Relaxed surfaces of KBaBiUO7 (Imma)

Miller indices refer to the conventional cell with roughly a = 7.9 Å, b = 11.2 Å, c = 8.1 Å. A slab's termination, or an adsorbate's site, needn't be the most stable one. Unless it was free, the lattice is the bulk crystal's, which may come from another functional.

A (011) slab (4 Ba, 4 Bi, 4 K, 28 O and 4 U atoms), relaxed in r2SCAN with the first 18 atoms held:
44
Lattice="7.929 0 0 3.9645 6.9116 0 0 0 28.8038" pbc="T T F"
O 6.369 5.345 12.043
O 9.489 5.345 12.043
Bi 1.982 3.317 12.41
Bi 5.947 3.317 12.41
K 3.965 6.773 12.41
U 7.929 6.773 12.41
O 2.405 1.29 12.777
O 5.524 1.29 12.777
O 7.929 2.85 13.061
O 2.405 3.619 14.448
O 5.524 3.619 14.448
O 7.929 6.577 14.356
O 3.965 6.204 14.875
Ba 1.982 0.967 15.684
Ba 5.947 0.967 15.684
U 3.965 4.423 15.684
K 7.929 4.423 15.684
O 3.965 2.642 16.492
O 1.595 1.253 8.154
O 6.334 1.253 8.154
O 7.929 3.901 8.287
U 7.929 2.028 9.062
K 3.965 2.249 9.117
Ba 6.023 5.628 9.3
Ba 9.835 5.628 9.3
O 7.929 0.153 9.946
O 3.965 0.063 10.44
O 6.344 3.015 10.393
O 9.514 3.015 10.393
O 3.965 3.813 11.792
O 5.619 5.234 16.854
O 10.239 5.234 16.854
O 7.929 2.297 17.094
O 1.629 0.632 18.533
O 6.3 0.632 18.533
Bi 5.911 5.51 18.872
Bi 9.947 5.51 18.872
O 7.929 6.162 18.886
U 7.929 2.052 19.014
O 6.373 3.566 19.342
O 9.485 3.566 19.342
K 3.965 2.139 19.4
O 3.965 5.099 19.568
O 7.929 1.576 20.752

A (001) slab (6 Ba, 6 Bi, 6 K, 42 O and 6 U atoms), relaxed in r2SCAN:
66
Lattice="7.929 0 0 0 11.2299 0 0 0 27.8905" pbc="T T F"
O 0.09 6.528 8.148
O 0.09 10.316 8.148
Bi 2.7 2.807 8.322
Ba 1.665 8.422 8.27
O 1.617 1.29 9.196
O 1.617 4.325 9.196
O 6.388 1.223 9.475
O 6.388 4.392 9.475
U 7.868 0.04 9.831
U 7.868 5.575 9.831
O 3.884 2.807 9.948
K 4.045 5.799 9.921
K 4.045 11.046 9.921
O 1.483 7.004 10.399
O 1.483 9.841 10.399
O 6.381 6.961 10.56
O 6.381 9.884 10.56
O 3.885 8.422 11.133
O 0.02 1.014 11.531
O 0.02 4.601 11.531
Ba 5.86 2.807 11.623
Ba 2.017 2.807 11.967
Bi 1.923 8.422 11.975
Bi 5.925 8.422 11.965
O 3.926 0.85 12.227
O 3.926 4.765 12.227
O 7.911 8.422 12.767
O 2.364 7.002 13.44
O 5.492 7.007 13.435
O 2.364 9.843 13.44
O 5.492 9.838 13.435
U 3.942 0 13.945
K 7.867 0 13.945
U 3.942 5.615 13.945
K 7.867 5.615 13.945
O 2.364 1.387 14.451
O 5.492 1.392 14.455
O 2.364 4.228 14.451
O 5.492 4.223 14.455
O 7.911 2.807 15.123
O 3.926 6.465 15.663
O 3.926 10.38 15.663
Bi 1.923 2.807 15.916
Bi 5.925 2.807 15.926
Ba 2.017 8.422 15.924
Ba 5.86 8.422 16.268
O 0.02 6.629 16.36
O 0.02 10.216 16.36
O 3.885 2.807 16.757
O 6.381 1.346 17.33
O 6.381 4.269 17.33
O 1.483 1.389 17.491
O 1.483 4.226 17.491
O 3.884 8.422 17.943
K 4.045 0.184 17.97
K 4.045 5.431 17.97
U 7.868 5.655 18.059
U 7.868 11.19 18.059
O 6.388 6.838 18.416
O 6.388 10.007 18.416
O 1.617 6.905 18.695
O 1.617 9.94 18.695
Ba 1.665 2.807 19.621
Bi 2.7 8.422 19.568
O 0.09 0.913 19.743
O 0.09 4.702 19.743

A (100) slab (6 Ba, 6 Bi, 6 K, 42 O and 6 U atoms), relaxed in r2SCAN with the first 30 atoms held:
66
Lattice="8.0603 0 0 0 11.2299 0 0 0 27.6935" pbc="T T F"
O 7.526 1.374 11.865
O 7.526 4.241 11.865
O 0.535 6.989 11.865
O 0.535 9.856 11.865
Ba 2.015 2.807 12.287
Bi 6.045 2.807 12.287
Bi 2.015 8.422 12.287
Ba 6.045 8.422 12.287
O 4.565 1.374 12.71
O 4.565 4.241 12.71
O 3.496 6.989 12.71
O 3.496 9.856 12.71
K 0 0 14.269
U 4.03 0 14.269
O 2.335 0.975 14.269
O 6.847 2.807 14.269
O 2.335 4.64 14.269
K 0 5.615 14.269
U 4.03 5.615 14.269
O 5.725 6.59 14.269
O 1.213 8.422 14.269
O 5.725 10.255 14.269
O 4.565 1.374 15.829
O 4.565 4.241 15.829
O 3.496 6.989 15.829
O 3.496 9.856 15.829
Ba 2.015 2.807 16.252
Bi 6.045 2.807 16.252
Bi 2.015 8.422 16.252
Ba 6.045 8.422 16.252
O 3.9 3.893 8.034
O 4.161 9.508 8.034
Ba 1.539 2.932 8.249
Ba 6.521 8.547 8.249
Bi 5.65 2.876 8.374
Bi 2.41 8.491 8.374
O 7.199 4.284 8.686
O 0.861 9.899 8.686
O 7.576 1.21 8.78
O 0.485 6.825 8.78
U 0.108 0.018 10.248
O 1.569 4.564 10.216
U 7.952 5.633 10.248
O 6.491 10.179 10.216
O 1.783 1.111 10.252
K 3.963 5.532 10.255
O 6.277 6.726 10.252
K 4.097 11.147 10.255
O 5.12 2.748 10.4
O 2.941 8.363 10.4
O 7.674 1.392 16.55
O 0.386 7.007 16.55
O 7.487 4.304 16.939
O 0.573 9.919 16.939
O 1.775 4.823 18.144
O 6.285 10.438 18.144
K 3.907 0.061 18.2
U 7.899 0.162 18.212
K 4.154 5.675 18.2
U 0.162 5.777 18.212
O 5.619 2.291 18.406
O 2.441 7.906 18.406
O 1.509 0.986 18.465
O 6.551 6.601 18.465
O 6.815 1.944 19.053
O 1.245 7.559 19.053

A (013) slab (8 Ba, 8 Bi, 8 K, 56 O and 8 U atoms), relaxed in r2SCAN with the first 30 atoms held:
88
Lattice="7.929 0 0 3.9645 17.3203 0 0 0 26.2521" pbc="T T F"
O 3.965 6.971 11.239
O 6.369 14.233 11.18
O 9.489 14.233 11.18
O 3.965 3.031 11.45
Bi 1.982 6.785 12.02
Bi 5.947 6.785 12.02
K 3.965 15.445 12.02
U 7.929 15.445 12.02
O 7.929 10.538 12.589
O 7.929 6.598 12.8
O 6.369 16.657 12.859
O 9.489 16.657 12.859
O 2.405 5.046 13.126
O 5.524 5.046 13.126
O 3.965 10.389 13.211
U 3.965 3.585 13.326
K 7.929 3.585 13.326
Ba 5.947 12.245 13.326
Ba 9.911 12.245 13.326
O 7.929 14.102 13.441
O 2.405 2.125 13.526
O 5.524 2.125 13.526
O 2.405 7.834 13.793
O 5.524 7.834 13.793
O 7.929 0.573 13.853
O 3.965 13.953 14.063
Bi 1.982 0.386 14.633
Bi 5.947 0.386 14.633
U 3.965 9.046 14.633
K 7.929 9.046 14.633
O 10.473 15.894 7.749
O 7.903 5.574 7.878
K 7.858 15.873 7.941
O 1.873 0.173 7.956
O 3.961 8.112 7.974
U 4.214 16.643 7.97
O 5.201 14.823 8.231
Ba 1.783 7.534 8.359
Ba 6.14 7.544 8.363
O 7.687 13.299 8.595
O 6.365 3.1 8.826
O 1.604 3.232 8.841
O 7.943 9.538 8.822
U 7.92 4.261 9.395
K 3.964 4.572 9.375
Bi 9.845 13.167 9.42
Bi 5.888 13.208 9.506
O 11.843 17.135 9.852
O 3.996 12.851 10.146
O 1.539 5.728 10.268
O 6.372 5.695 10.268
K 3.964 9.824 10.499
O 6.307 11.391 10.461
O 9.544 11.433 10.492
O 7.947 16.669 10.498
U 7.93 10.007 10.698
Ba 2.003 1.364 10.808
Ba 5.959 1.365 10.925
O 6.397 8.525 10.901
O 9.467 8.542 10.911
O 7.948 3.001 10.951
O 3.963 4.07 15.232
O 3.964 0.262 15.393
O 5.705 10.246 15.408
O 2.344 10.215 15.509
O 7.931 4.345 15.657
O 5.498 15.976 15.66
O 10.336 15.967 15.659
Ba 2.019 5.778 15.846
Ba 5.908 5.773 15.846
U 3.959 14.504 15.939
O 5.752 13.066 15.977
O 3.979 7.82 16.087
O 10.232 12.972 16.083
K 7.936 14.855 16.219
O 1.447 1.634 16.279
O 6.481 1.633 16.277
O 7.917 7.44 16.864
U 7.931 2.87 17.123
Bi 5.942 11.389 17.089
K 3.964 2.331 17.293
Bi 10.064 11.311 17.288
O 7.908 8.621 17.386
O 7.863 11.537 17.626
O 3.993 14.629 17.749
O 1.502 3.87 17.819
O 6.43 3.867 17.82
O 4.202 11.091 18.041

A (103) slab (10 Ba, 10 Bi, 10 K, 70 O and 10 U atoms), relaxed in r2SCAN with the first 44 atoms held:
110
Lattice="11.2299 0 0 5.615 12.5578 0 0 0 28.591" pbc="T T F"
O 2.807 2.072 11.927
O 6.989 7.865 12.045
O 9.856 7.865 12.045
O 4.241 4.567 12.056
O 12.604 4.567 12.056
U 5.615 6.216 12.05
U 11.23 6.216 12.05
Bi 8.422 12.495 12.05
Ba 14.037 12.495 12.05
O 8.422 10.36 12.174
O 6.59 1.712 12.989
O 10.255 1.712 12.989
O 4.241 7.522 13.057
O 12.604 7.522 13.057
Bi 2.807 3.692 13.323
Ba 8.422 3.692 13.323
K 5.615 9.971 13.323
K 11.23 9.971 13.323
O 6.989 12.42 13.588
O 9.856 12.42 13.588
O 6.59 5.672 13.656
O 10.255 5.672 13.656
O 14.037 9.582 14.471
U 5.615 1.168 14.595
U 11.23 1.168 14.595
O 1.374 2.817 14.589
O 4.241 2.817 14.589
Ba 8.422 7.447 14.595
Bi 14.037 7.447 14.595
O 12.604 12.077 14.601
O 15.471 12.077 14.601
O 2.807 5.312 14.719
O 6.59 9.222 15.534
O 10.255 9.222 15.534
O 6.989 2.474 15.602
O 9.856 2.474 15.602
K 5.615 4.923 15.867
K 11.23 4.923 15.867
Ba 8.422 11.202 15.867
Bi 14.037 11.202 15.867
O 4.241 7.372 16.133
O 12.604 7.372 16.133
O 0.975 0.624 16.201
O 4.64 0.624 16.201
O 6.182 11.792 7.826
O 10.663 11.792 7.826
Ba 2.807 0.389 8.229
K 6.009 7.792 8.232
K 10.836 7.792 8.232
O 2.115 2.97 8.32
O 3.5 2.97 8.32
Bi 8.422 1.332 8.484
O 12.511 9.74 8.724
O 15.564 9.74 8.724
O 8.422 7.162 9.45
U 5.477 11.159 9.501
U 11.368 11.159 9.501
O 7.011 0.399 9.604
O 9.834 0.399 9.604
Bi 8.422 4.96 9.568
O 6.977 9.651 9.611
O 9.868 9.651 9.611
O 8.422 2.774 9.931
Ba 2.807 4.927 9.883
O 4.723 6.688 10.347
O 12.122 6.688 10.347
O 6.991 12.502 10.466
O 9.853 12.502 10.466
K 5.49 2.38 10.702
K 11.355 2.38 10.702
Ba 14.037 8.766 10.678
Bi 8.422 8.784 10.787
O 6.938 4.887 11.014
O 9.907 4.887 11.014
O 12.301 10.699 11.182
O 15.774 10.699 11.182
O 8.422 4.549 16.859
Bi 8.422 2.415 17.14
Ba 2.807 2.498 17.1
U 5.617 8.639 17.134
U 11.228 8.639 17.134
O 7.017 7.066 17.167
O 9.828 7.066 17.167
O 12.611 10.316 17.158
O 15.464 10.316 17.158
O 8.422 0.224 17.304
O 4.471 4.26 17.977
O 12.374 4.26 17.977
O 6.953 10.084 18.196
O 9.892 10.084 18.196
Bi 8.422 6.005 18.372
K 11.338 12.549 18.476
K 16.737 12.549 18.476
O 6.917 2.394 18.596
O 9.928 2.394 18.596
Ba 2.807 6.056 18.78
O 4.657 8.236 18.786
O 12.188 8.236 18.786
Ba 14.037 9.926 19.245
O 1.201 2.026 19.514
O 4.414 2.026 19.514
O 6.916 5.095 19.477
O 9.929 5.095 19.477
U 5.496 3.606 19.61
U 11.349 3.606 19.61
Bi 8.422 9.609 19.557
O 8.422 7.614 19.804
O 4.379 4.771 20.602
O 12.465 4.771 20.602
O 8.422 10.873 21.006
